Relaxed structures from a DFT study of SiClOC(CH3)(CHC(CH3)(O)) adsorbed on Si-terminated CoSi2(111)

They can include metastable forms and reference structures, such as a clean host or a free molecule. Learned potentials proposed many of the starting structures, and made any amorphous part.

A slab (C5ClCo36H7O2Si73), relaxed in rev-vdW-DF2 with the first 54 atoms held:
124
Lattice="11.3475 0 0 -5.6737 9.8272 0 0 0 27.5" pbc="T T F"
Si 0 2.184 6
Si 3.783 2.184 6
Si 7.565 2.184 6
Si -1.891 5.46 6
Si 1.891 5.46 6
Si 5.674 5.46 6
Si -3.782 8.735 6
Si 0 8.735 6
Si 3.783 8.735 6
Co 1.891 1.092 6.772
Co 5.674 1.092 6.772
Co 9.456 1.092 6.772
Co 0 4.368 6.772
Co 3.783 4.368 6.772
Co 7.565 4.368 6.772
Co -1.891 7.643 6.772
Co 1.891 7.643 6.772
Co 5.674 7.643 6.772
Si 0 0 7.544
Si 3.783 0 7.544
Si 7.565 0 7.544
Si -1.891 3.276 7.544
Si 1.891 3.276 7.544
Si 5.674 3.276 7.544
Si -3.783 6.552 7.544
Si 0 6.552 7.544
Si 3.783 6.552 7.544
Si 1.891 1.092 9.088
Si 5.674 1.092 9.088
Si 9.456 1.092 9.088
Si 0 4.368 9.088
Si 3.783 4.368 9.088
Si 7.565 4.368 9.088
Si -1.891 7.643 9.088
Si 1.891 7.643 9.088
Si 5.674 7.643 9.088
Co 0 0 9.861
Co 3.783 0 9.861
Co 7.565 0 9.861
Co -1.891 3.276 9.861
Co 1.891 3.276 9.861
Co 5.674 3.276 9.861
Co -3.783 6.552 9.861
Co 0 6.552 9.861
Co 3.783 6.552 9.861
Si 0 2.184 10.633
Si 3.783 2.184 10.633
Si 7.565 2.184 10.633
Si -1.891 5.46 10.633
Si 1.891 5.46 10.633
Si 5.674 5.46 10.633
Si -3.782 8.735 10.633
Si 0 8.735 10.633
Si 3.783 8.735 10.633
Si -1.868 3.264 12.189
Si 1.923 3.265 12.184
Si 5.703 3.282 12.181
Si -3.766 6.534 12.187
Si 0.022 6.537 12.184
Si 3.827 6.541 12.193
Si -5.642 9.809 12.19
Si -1.877 9.803 12.188
Si 1.934 9.826 12.194
Co 0.03 2.177 12.922
Co 3.805 2.164 12.928
Co -1.874 5.442 12.938
Co 1.915 5.451 12.931
Co 0.032 8.727 12.913
Co 7.588 2.186 12.951
Co 5.704 5.456 12.998
Co -3.772 8.711 12.966
Co 3.825 8.728 12.951
Si 1.906 1.077 13.703
Si 5.693 1.085 13.684
Si 9.477 1.09 13.704
Si 0.018 4.361 13.699
Si 3.802 4.358 13.681
Si -1.869 7.632 13.674
Si 1.92 7.635 13.678
Si 7.584 4.367 13.75
Si 5.69 7.628 13.792
Si 0.029 2.198 15.208
Si 3.774 2.159 15.22
Si 1.902 5.449 15.245
Si -1.852 5.451 15.245
Si 0.031 8.736 15.212
Si 7.569 2.208 15.267
Si 5.732 5.467 15.34
Si -3.782 8.708 15.289
Si 3.812 8.726 15.269
Co 1.903 1.084 16.02
Co 5.687 1.086 15.979
Co 9.461 1.098 16.008
Co 0.019 4.363 16.012
Co 3.795 4.354 15.954
Co -1.847 7.645 15.955
Co 1.911 7.64 15.967
Co 7.65 4.377 16.141
Co 5.66 7.669 16.2
Si -0.003 0.089 16.629
Si -1.864 9.822 16.635
Si 1.891 9.815 16.643
Si -1.81 3.249 16.688
Si 5.565 3.21 16.74
Si 1.906 3.28 16.669
Si 3.753 6.515 16.693
Si -3.672 6.58 16.746
Si 0.028 6.561 16.663
Si 7.125 4.133 18.264
C 5.873 7.689 18.284
O 3.767 6.578 18.519
C 7.13 6.771 18.602
H 6.167 8.668 18.71
O 6.717 5.494 19.139
C 4.714 7.229 19.067
H -2.9 8.377 19.21
C -3.228 7.391 19.568
Cl 7.707 2.79 19.743
H -2.339 6.746 19.654
C 4.614 7.45 20.535
H -3.672 7.502 20.572
H 4.835 8.5 20.779
H 3.624 7.167 20.91
H 5.383 6.832 21.03

A slab (C5ClCo36H7O2Si73), relaxed in rev-vdW-DF2 with the first 54 atoms held:
124
Lattice="11.3475 0 0 -5.6737 9.8272 0 0 0 27.5" pbc="T T F"
Si 0 2.184 6
Si 3.783 2.184 6
Si 7.565 2.184 6
Si -1.891 5.46 6
Si 1.891 5.46 6
Si 5.674 5.46 6
Si -3.782 8.735 6
Si 0 8.735 6
Si 3.783 8.735 6
Co 1.891 1.092 6.772
Co 5.674 1.092 6.772
Co 9.456 1.092 6.772
Co 0 4.368 6.772
Co 3.783 4.368 6.772
Co 7.565 4.368 6.772
Co -1.891 7.643 6.772
Co 1.891 7.643 6.772
Co 5.674 7.643 6.772
Si 0 0 7.544
Si 3.783 0 7.544
Si 7.565 0 7.544
Si -1.891 3.276 7.544
Si 1.891 3.276 7.544
Si 5.674 3.276 7.544
Si -3.783 6.552 7.544
Si 0 6.552 7.544
Si 3.783 6.552 7.544
Si 1.891 1.092 9.088
Si 5.674 1.092 9.088
Si 9.456 1.092 9.088
Si 0 4.368 9.088
Si 3.783 4.368 9.088
Si 7.565 4.368 9.088
Si -1.891 7.643 9.088
Si 1.891 7.643 9.088
Si 5.674 7.643 9.088
Co 0 0 9.861
Co 3.783 0 9.861
Co 7.565 0 9.861
Co -1.891 3.276 9.861
Co 1.891 3.276 9.861
Co 5.674 3.276 9.861
Co -3.783 6.552 9.861
Co 0 6.552 9.861
Co 3.783 6.552 9.861
Si 0 2.184 10.633
Si 3.783 2.184 10.633
Si 7.565 2.184 10.633
Si -1.891 5.46 10.633
Si 1.891 5.46 10.633
Si 5.674 5.46 10.633
Si -3.782 8.735 10.633
Si 0 8.735 10.633
Si 3.783 8.735 10.633
Si -1.873 3.289 12.191
Si 1.907 3.268 12.183
Si 5.698 3.259 12.179
Si -3.753 6.543 12.183
Si 3.801 6.541 12.181
Si 0.013 6.551 12.183
Si -5.65 9.792 12.194
Si -1.862 9.8 12.197
Si 1.891 9.791 12.181
Co 0.013 2.161 12.918
Co 3.801 2.178 12.918
Co 7.586 2.163 12.92
Co 5.693 5.444 12.923
Co 1.909 5.459 12.936
Co 3.791 8.714 12.94
Co -1.872 5.486 13.01
Co -3.748 8.711 12.964
Co 0.006 8.711 13.004
Si 1.907 1.08 13.683
Si 5.686 1.082 13.7
Si 9.464 1.072 13.683
Si 0.017 4.358 13.657
Si 3.793 4.364 13.686
Si 7.577 4.357 13.669
Si 1.899 7.629 13.737
Si 5.691 7.624 13.69
Si -1.877 7.651 13.833
Si -0.013 2.159 15.214
Si 3.794 2.203 15.204
Si 7.57 2.171 15.21
Si 1.908 5.431 15.238
Si 5.677 5.419 15.217
Si 3.769 8.701 15.247
Si -3.774 8.708 15.286
Si 0.036 8.692 15.334
Si -1.904 5.518 15.355
Co -0.002 4.332 15.925
Co 1.877 1.097 15.982
Co 5.694 1.086 16.002
Co 9.44 1.054 15.985
Co 3.779 4.349 16
Co 7.56 4.33 15.951
Co 5.692 7.611 15.982
Co 1.931 7.571 16.127
Co -1.924 7.737 16.267
Si 3.779 0.147 16.591
Si 9.453 3.241 16.602
Si 5.655 9.818 16.595
Si 1.877 3.265 16.651
Si 5.67 3.268 16.66
Si 0.023 6.445 16.721
Si 3.859 6.487 16.671
Si 7.556 0.081 16.784
Si 7.496 6.433 16.777
Si 2.026 7.956 18.281
O -3.496 6.461 18.471
C -1.424 7.758 18.496
C -0.328 6.716 18.615
C -2.808 7.634 18.641
H -1.051 8.748 18.783
H -4.583 8.85 18.75
H -1.558 4.984 19.036
O 0.808 7.371 19.243
C -3.622 8.712 19.273
H -3.095 9.671 19.343
C -0.681 5.501 19.448
H 0.167 4.801 19.465
Cl 3.518 8.31 19.675
H -3.868 8.36 20.291
H -0.911 5.814 20.48

A slab (C5ClCo36H7O2Si73), relaxed in rev-vdW-DF2 with the first 54 atoms held:
124
Lattice="11.3475 0 0 -5.6737 9.8272 0 0 0 27.5" pbc="T T F"
Si 0 2.184 6
Si 3.783 2.184 6
Si 7.565 2.184 6
Si -1.891 5.46 6
Si 1.891 5.46 6
Si 5.674 5.46 6
Si -3.782 8.735 6
Si 0 8.735 6
Si 3.783 8.735 6
Co 1.891 1.092 6.772
Co 5.674 1.092 6.772
Co 9.456 1.092 6.772
Co 0 4.368 6.772
Co 3.783 4.368 6.772
Co 7.565 4.368 6.772
Co -1.891 7.643 6.772
Co 1.891 7.643 6.772
Co 5.674 7.643 6.772
Si 0 0 7.544
Si 3.783 0 7.544
Si 7.565 0 7.544
Si -1.891 3.276 7.544
Si 1.891 3.276 7.544
Si 5.674 3.276 7.544
Si -3.783 6.552 7.544
Si 0 6.552 7.544
Si 3.783 6.552 7.544
Si 1.891 1.092 9.088
Si 5.674 1.092 9.088
Si 9.456 1.092 9.088
Si 0 4.368 9.088
Si 3.783 4.368 9.088
Si 7.565 4.368 9.088
Si -1.891 7.643 9.088
Si 1.891 7.643 9.088
Si 5.674 7.643 9.088
Co 0 0 9.861
Co 3.783 0 9.861
Co 7.565 0 9.861
Co -1.891 3.276 9.861
Co 1.891 3.276 9.861
Co 5.674 3.276 9.861
Co -3.783 6.552 9.861
Co 0 6.552 9.861
Co 3.783 6.552 9.861
Si 0 2.184 10.633
Si 3.783 2.184 10.633
Si 7.565 2.184 10.633
Si -1.891 5.46 10.633
Si 1.891 5.46 10.633
Si 5.674 5.46 10.633
Si -3.782 8.735 10.633
Si 0 8.735 10.633
Si 3.783 8.735 10.633
Si -1.871 3.279 12.191
Si 1.92 3.265 12.181
Si 5.707 3.254 12.184
Si -3.756 6.543 12.179
Si 0.023 6.537 12.195
Si 3.809 6.532 12.189
Si -5.649 9.802 12.18
Si -1.866 9.802 12.177
Si 1.907 9.804 12.195
Co 0.014 2.18 12.927
Co 3.815 2.171 12.944
Co 7.594 2.167 12.931
Co 1.915 5.443 12.939
Co 5.697 5.435 12.931
Co 3.798 8.716 12.942
Co -1.874 5.464 12.959
Co -3.756 8.713 12.984
Co 0.011 8.714 12.962
Si 1.905 1.084 13.603
Si 5.694 1.076 13.693
Si 9.482 1.074 13.691
Si 0.012 4.362 13.705
Si 3.799 4.355 13.7
Si 7.583 4.356 13.698
Si 1.903 7.63 13.717
Si 5.689 7.629 13.688
Si -1.874 7.64 13.767
Si 7.597 2.164 15.235
Si 5.675 5.431 15.226
Si 1.926 5.452 15.24
Si 0.007 2.179 15.251
Si 3.837 2.174 15.266
Si -1.883 5.482 15.277
Si -3.725 8.696 15.337
Si 0.012 8.726 15.29
Si 3.8 8.718 15.268
Co 1.91 1.104 15.824
Co 5.712 1.077 15.987
Co 9.496 1.071 15.992
Co 0.011 4.367 16.01
Co 3.806 4.359 16.018
Co 7.585 4.355 15.992
Co 1.906 7.63 16.026
Co 5.683 7.621 15.963
Co -1.815 7.643 16.172
Si 1.905 3.268 16.606
Si 9.463 3.259 16.637
Si 7.604 0.003 16.674
Si 5.703 3.264 16.656
Si 0.075 6.517 16.704
Si 3.802 6.549 16.678
Si 3.77 0.072 16.803
Si 7.46 6.488 16.757
Si -5.611 9.796 16.756
Si -2.266 7.359 18.305
O -5.203 9.825 18.402
C 3.463 0.182 18.804
H -0.579 2.415 18.978
C 1.051 1.027 19.098
C 2.394 1.142 19.228
H 5.098 1.55 19.237
O -2.567 8.67 19.25
H -0.089 9.666 19.182
C 4.784 0.528 19.492
C 0.076 1.957 19.74
Cl -1.757 5.891 19.68
H 2.743 2.003 19.804
H 0.582 2.755 20.298
H -0.579 1.394 20.424
H 4.653 0.45 20.583

A slab (C5ClCo36H7O2Si73), relaxed in rev-vdW-DF2 with the first 54 atoms held:
124
Lattice="11.3475 0 0 -5.6737 9.8272 0 0 0 27.5" pbc="T T F"
Si 0 2.184 6
Si 3.783 2.184 6
Si 7.565 2.184 6
Si -1.891 5.46 6
Si 1.891 5.46 6
Si 5.674 5.46 6
Si -3.782 8.735 6
Si 0 8.735 6
Si 3.783 8.735 6
Co 1.891 1.092 6.772
Co 5.674 1.092 6.772
Co 9.456 1.092 6.772
Co 0 4.368 6.772
Co 3.783 4.368 6.772
Co 7.565 4.368 6.772
Co -1.891 7.643 6.772
Co 1.891 7.643 6.772
Co 5.674 7.643 6.772
Si 0 0 7.544
Si 3.783 0 7.544
Si 7.565 0 7.544
Si -1.891 3.276 7.544
Si 1.891 3.276 7.544
Si 5.674 3.276 7.544
Si -3.783 6.552 7.544
Si 0 6.552 7.544
Si 3.783 6.552 7.544
Si 1.891 1.092 9.088
Si 5.674 1.092 9.088
Si 9.456 1.092 9.088
Si 0 4.368 9.088
Si 3.783 4.368 9.088
Si 7.565 4.368 9.088
Si -1.891 7.643 9.088
Si 1.891 7.643 9.088
Si 5.674 7.643 9.088
Co 0 0 9.861
Co 3.783 0 9.861
Co 7.565 0 9.861
Co -1.891 3.276 9.861
Co 1.891 3.276 9.861
Co 5.674 3.276 9.861
Co -3.783 6.552 9.861
Co 0 6.552 9.861
Co 3.783 6.552 9.861
Si 0 2.184 10.633
Si 3.783 2.184 10.633
Si 7.565 2.184 10.633
Si -1.891 5.46 10.633
Si 1.891 5.46 10.633
Si 5.674 5.46 10.633
Si -3.782 8.735 10.633
Si 0 8.735 10.633
Si 3.783 8.735 10.633
Si 0.029 0.023 12.183
Si -1.85 3.268 12.191
Si 1.902 3.259 12.185
Si 5.692 3.26 12.182
Si -3.735 6.544 12.195
Si 0.029 6.532 12.19
Si 3.792 6.519 12.188
Si -1.871 9.817 12.186
Si 1.922 9.816 12.179
Co 3.795 2.167 12.938
Co 7.584 2.175 12.923
Co 5.71 5.446 12.913
Co -3.762 8.737 12.941
Co 0.029 8.731 12.915
Co 3.808 8.714 12.915
Co 0.024 2.204 13.034
Co -1.843 5.445 12.97
Co 1.891 5.431 12.983
Si 1.905 1.093 13.746
Si 5.689 1.089 13.693
Si 9.469 1.081 13.667
Si 3.804 4.354 13.67
Si 7.597 4.352 13.685
Si -1.87 7.643 13.691
Si 1.905 7.632 13.692
Si 5.693 7.632 13.668
Si 0.014 4.364 13.841
Si 3.818 2.167 15.245
Si 7.574 2.164 15.232
Si 5.711 5.439 15.21
Si 3.781 8.703 15.201
Si -3.788 8.761 15.25
Si 0.033 8.76 15.195
Si -1.859 5.445 15.295
Si 1.896 5.435 15.31
Si 0.047 2.221 15.389
Co 9.468 1.058 15.93
Co 3.829 4.36 15.948
Co 5.692 1.087 16.009
Co 7.607 4.346 15.982
Co 1.918 7.646 16.004
Co 5.683 7.624 15.959
Co -1.894 7.662 15.985
Co 1.965 1.083 16.125
Co -0.015 4.462 16.281
Si 3.811 6.542 16.628
Si 7.556 6.546 16.595
Si 0.007 6.711 16.616
Si 7.582 0.006 16.66
Si 2.011 3.278 16.745
Si 5.708 3.279 16.663
Si 5.56 9.746 16.727
Si -1.813 9.806 16.684
Si 9.411 3.153 16.781
Si 1.455 0.79 18.262
O -1.609 3.159 18.477
C 0.473 4.434 18.545
C 1.569 3.402 18.642
C -0.911 4.319 18.671
H 0.84 5.43 18.82
H -2.665 5.568 18.752
O 1.099 2.144 19.148
H 3.084 4.856 19.212
C -1.718 5.409 19.295
H -1.175 6.359 19.378
H 3.534 3.161 19.512
C 2.701 3.88 19.543
Cl -3.638 9.22 19.687
H -1.99 5.061 20.307
H 2.34 3.962 20.581

A slab (C5ClCo36H7O2Si73), relaxed in rev-vdW-DF2 with the first 54 atoms held:
124
Lattice="11.3475 0 0 -5.6737 9.8272 0 0 0 27.5" pbc="T T F"
Si 0 2.184 6
Si 3.783 2.184 6
Si 7.565 2.184 6
Si -1.891 5.46 6
Si 1.891 5.46 6
Si 5.674 5.46 6
Si -3.782 8.735 6
Si 0 8.735 6
Si 3.783 8.735 6
Co 1.891 1.092 6.772
Co 5.674 1.092 6.772
Co 9.456 1.092 6.772
Co 0 4.368 6.772
Co 3.783 4.368 6.772
Co 7.565 4.368 6.772
Co -1.891 7.643 6.772
Co 1.891 7.643 6.772
Co 5.674 7.643 6.772
Si 0 0 7.544
Si 3.783 0 7.544
Si 7.565 0 7.544
Si -1.891 3.276 7.544
Si 1.891 3.276 7.544
Si 5.674 3.276 7.544
Si -3.783 6.552 7.544
Si 0 6.552 7.544
Si 3.783 6.552 7.544
Si 1.891 1.092 9.088
Si 5.674 1.092 9.088
Si 9.456 1.092 9.088
Si 0 4.368 9.088
Si 3.783 4.368 9.088
Si 7.565 4.368 9.088
Si -1.891 7.643 9.088
Si 1.891 7.643 9.088
Si 5.674 7.643 9.088
Co 0 0 9.861
Co 3.783 0 9.861
Co 7.565 0 9.861
Co -1.891 3.276 9.861
Co 1.891 3.276 9.861
Co 5.674 3.276 9.861
Co -3.783 6.552 9.861
Co 0 6.552 9.861
Co 3.783 6.552 9.861
Si 0 2.184 10.633
Si 3.783 2.184 10.633
Si 7.565 2.184 10.633
Si -1.891 5.46 10.633
Si 1.891 5.46 10.633
Si 5.674 5.46 10.633
Si -3.782 8.735 10.633
Si 0 8.735 10.633
Si 3.783 8.735 10.633
Si 0.013 0.018 12.18
Si -1.85 3.267 12.197
Si 1.901 3.261 12.184
Si 5.693 3.262 12.183
Si -3.734 6.537 12.192
Si 0.032 6.534 12.179
Si 3.793 6.532 12.19
Si -1.876 9.816 12.181
Si 1.919 9.82 12.182
Co 3.796 2.167 12.931
Co 7.584 2.181 12.929
Co 5.712 5.45 12.917
Co -3.776 8.735 12.93
Co 0.029 8.73 12.924
Co 3.795 8.724 12.936
Co 0.023 2.196 13.009
Co -1.834 5.44 12.979
Co 1.895 5.434 12.976
Si -1.874 7.645 13.645
Si 1.905 1.09 13.73
Si 5.692 1.089 13.688
Si 9.47 1.088 13.7
Si 3.804 4.357 13.658
Si 7.597 4.363 13.699
Si 1.894 7.627 13.7
Si 5.682 7.637 13.676
Si 0.027 4.355 13.835
Si 3.818 2.167 15.226
Si 7.574 2.183 15.231
Si 5.714 5.461 15.215
Si 3.74 8.718 15.228
Si -3.832 8.769 15.236
Si 0.011 8.759 15.218
Si 0.054 2.187 15.346
Si 1.9 5.436 15.293
Si -1.819 5.464 15.307
Co 3.843 4.367 15.93
Co -1.934 7.686 15.904
Co 5.694 1.106 16.005
Co 9.457 1.087 15.99
Co 7.606 4.378 16.008
Co 1.856 7.63 16.011
Co 5.653 7.638 15.972
Co 1.955 1.077 16.111
Co 0.055 4.394 16.283
Si 9.436 3.249 16.638
Si 3.781 6.549 16.618
Si 7.547 6.571 16.607
Si -1.828 9.811 16.638
Si 2.072 3.241 16.726
Si 5.712 3.291 16.658
Si 1.887 9.826 16.674
Si -0.104 6.712 16.754
Si 5.549 9.743 16.751
H 1.675 5.464 18.183
Si 1.38 0.856 18.256
C 0.967 4.64 18.355
O -0.552 6.415 18.416
C 1.734 3.396 18.649
C -0.311 5.101 18.687
O 0.947 2.263 19.052
H 3.507 4.457 19.319
H -2.329 4.638 19.262
H 3.559 2.696 19.577
C 2.904 3.582 19.6
C -1.298 4.451 19.595
H -1.107 3.376 19.692
Cl -3.574 9.402 19.726
H 2.533 3.713 20.63
H -1.184 4.923 20.587
